Relaxed structures: I4/mmm In(101) on F-43m BP(111)A

4 cells of In(101) on 4 of BP(111)A, with [1-1-1] along [10-1]; the film is strained by −3.2% and −3.8% in the plane and +5.5% along its normal. The learned potential PET-MAD placed the film on the substrate, for up to three pairs of terminations. DFT then relaxed up to 6 Å on each side of the interface, with the rest of the substrate held and the rest of the film rigid, and the same atoms of each slab alone.

The interface (B36In20P36), relaxed in r2SCAN+rVV10:
92
Lattice="6.4021 0 0 3.201 5.5444 0 0 0 50.4" pbc="T T F"
P 0.039 0.028 7.018
P 3.163 0.027 7.015
P 1.603 2.727 7.009
B 1.602 0.927 7.839
B 4.802 0.482 7.879
B 2.812 3.923 7.874
B 6.796 3.922 7.876
P 1.602 0.925 9.761
P 4.803 0.929 9.757
P 3.204 3.696 9.754
P 6.403 3.696 9.754
B 3.196 1.846 10.401
B 6.41 1.846 10.401
B 4.803 4.628 10.399
B 8.003 4.621 10.435
P 3.201 1.848 12.372
P 6.402 1.848 12.372
P 4.802 4.62 12.372
P 8.003 4.62 12.372
B 0 0 13.025
B 3.201 0 13.025
B 1.601 2.772 13.025
B 4.802 2.772 13.025
P 0 0 14.986
P 3.201 0 14.986
P 1.601 2.772 14.986
P 4.802 2.772 14.986
B 1.601 0.924 15.639
B 4.802 0.924 15.639
B 3.201 3.696 15.639
B 6.402 3.696 15.639
P 1.601 0.924 17.599
P 4.802 0.924 17.599
P 3.201 3.696 17.599
P 6.402 3.696 17.599
B 3.201 1.848 18.253
B 6.402 1.848 18.253
B 4.802 4.62 18.253
B 8.003 4.62 18.253
P 3.201 1.848 20.213
P 6.402 1.848 20.213
P 4.802 4.62 20.213
P 8.003 4.62 20.213
B 0 0 20.866
B 3.201 0 20.866
B 1.601 2.772 20.866
B 4.802 2.772 20.866
P 0 0 22.827
P 3.201 0 22.827
P 1.601 2.772 22.827
P 4.802 2.772 22.827
B 1.601 0.924 23.48
B 4.802 0.924 23.48
B 3.201 3.696 23.48
B 6.402 3.696 23.48
P 1.603 0.924 25.44
P 4.801 0.926 25.445
P 3.198 3.701 25.439
P 6.404 3.689 25.452
B 6.405 1.832 26.109
B 3.199 1.855 26.084
B 4.801 4.623 26.081
B 8.003 4.626 26.097
P 4.814 4.614 28.044
P 6.408 1.828 28.101
P 3.2 1.861 28.059
P 7.995 4.623 28.075
B 3.198 0.018 28.649
B 4.812 2.766 28.639
B 7.995 2.776 28.657
B 3.211 5.51 28.752
P 3.362 5.233 30.733
In 2.845 0.262 30.962
In 4.804 2.954 30.953
In 7.984 3.132 30.977
In 5.49 0.882 32.826
In 2.43 1.88 33.65
In 6.738 4.226 33.582
In 0.512 0.194 35.248
In 4.768 2.821 35.238
In 1.826 1.258 37.805
In 5.027 1.258 37.805
In 3.426 4.03 37.805
In 6.627 4.03 37.805
In 3.448 2.175 40.618
In 6.649 2.175 40.618
In 5.049 4.947 40.618
In 8.25 4.947 40.618
In 0.268 0.312 43.416
In 3.469 0.312 43.416
In 1.868 3.084 43.416
In 5.069 3.084 43.416

The strained slab of I4/mmm In(101) alone (In20), relaxed in r2SCAN+rVV10:
20
Lattice="6.4021 0 0 3.201 5.5444 0 0 0 25.6" pbc="T T F"
In 3.411 2.233 7.191
In 6.613 2.229 7.197
In 5.01 5.003 7.193
In 8.209 5.005 7.198
In 3.37 0.402 10.001
In 6.571 0.4 10.003
In 4.971 3.173 9.999
In 8.172 3.173 9.998
In 1.722 1.247 12.798
In 4.923 1.247 12.798
In 3.323 4.019 12.798
In 6.524 4.019 12.798
In 3.345 2.164 15.611
In 6.546 2.164 15.611
In 4.946 4.937 15.611
In 8.146 4.937 15.611
In 3.366 0.301 18.409
In 6.567 0.301 18.409
In 4.966 3.073 18.409
In 8.167 3.073 18.409

The interface (B36In20P36), relaxed in r2SCAN+rVV10:
92
Lattice="6.4021 0 0 3.201 5.5444 0 0 0 50.4" pbc="T T F"
B 1.61 0.911 7.351
P 4.811 2.786 7.953
P 1.617 2.717 8.147
P 0.058 0.032 8.152
P 3.149 0.051 8.171
B 4.801 1.017 8.718
B 3.273 3.666 8.73
B 6.343 3.663 8.715
B 1.589 0.945 9.106
P 4.814 0.921 10.747
P 3.205 3.694 10.746
P 6.403 3.687 10.738
P 1.611 0.925 10.936
B 3.219 1.847 11.441
B 6.388 1.848 11.447
B 4.801 4.602 11.441
B 8.004 4.621 11.402
P 3.201 1.848 13.395
P 6.402 1.848 13.395
P 4.802 4.62 13.395
P 8.003 4.62 13.395
B 0 0 14.049
B 3.201 0 14.049
B 1.601 2.772 14.049
B 4.802 2.772 14.049
P 0 0 16.009
P 3.201 0 16.009
P 1.601 2.772 16.009
P 4.802 2.772 16.009
B 1.601 0.924 16.662
B 4.802 0.924 16.662
B 3.201 3.696 16.662
B 6.402 3.696 16.662
P 1.601 0.924 18.623
P 4.802 0.924 18.623
P 3.201 3.696 18.623
P 6.402 3.696 18.623
B 3.201 1.848 19.276
B 6.402 1.848 19.276
B 4.802 4.62 19.276
B 8.003 4.62 19.276
P 3.201 1.848 21.236
P 6.402 1.848 21.236
P 4.802 4.62 21.236
P 8.003 4.62 21.236
B 0 0 21.89
B 3.201 0 21.89
B 1.601 2.772 21.89
B 4.802 2.772 21.89
P 0 0 23.85
P 3.201 0 23.85
P 1.601 2.772 23.85
P 4.802 2.772 23.85
B 1.601 0.924 24.503
B 4.802 0.924 24.503
B 3.201 3.696 24.503
B 6.402 3.696 24.503
P 1.604 0.926 26.464
P 4.801 0.926 26.463
P 3.202 3.696 26.463
P 6.403 3.697 26.472
B 3.202 1.85 27.115
B 6.403 1.836 27.124
B 4.791 4.628 27.124
B 8.015 4.629 27.121
P 3.201 1.849 29.09
P 6.404 1.893 29.086
P 4.84 4.601 29.086
P 7.964 4.599 29.081
B 3.204 0.002 29.671
B 1.603 2.775 29.671
B 4.801 2.773 29.675
In 0.005 0.005 31.093
In 4.812 2.785 32.046
In 7.982 2.782 32.036
In 6.41 5.526 32.036
In 3.223 1.877 34.629
In 6.425 1.869 34.644
In 4.816 4.654 34.638
In 8.063 4.672 34.668
In 1.57 0.92 37.506
In 4.771 0.92 37.506
In 3.171 3.692 37.506
In 6.372 3.692 37.506
In 3.193 0.003 40.318
In 6.394 0.003 40.318
In 4.793 2.775 40.318
In 7.994 2.775 40.318
In 3.213 1.866 43.117
In 6.414 1.866 43.117
In 4.814 4.639 43.117
In 8.015 4.639 43.117
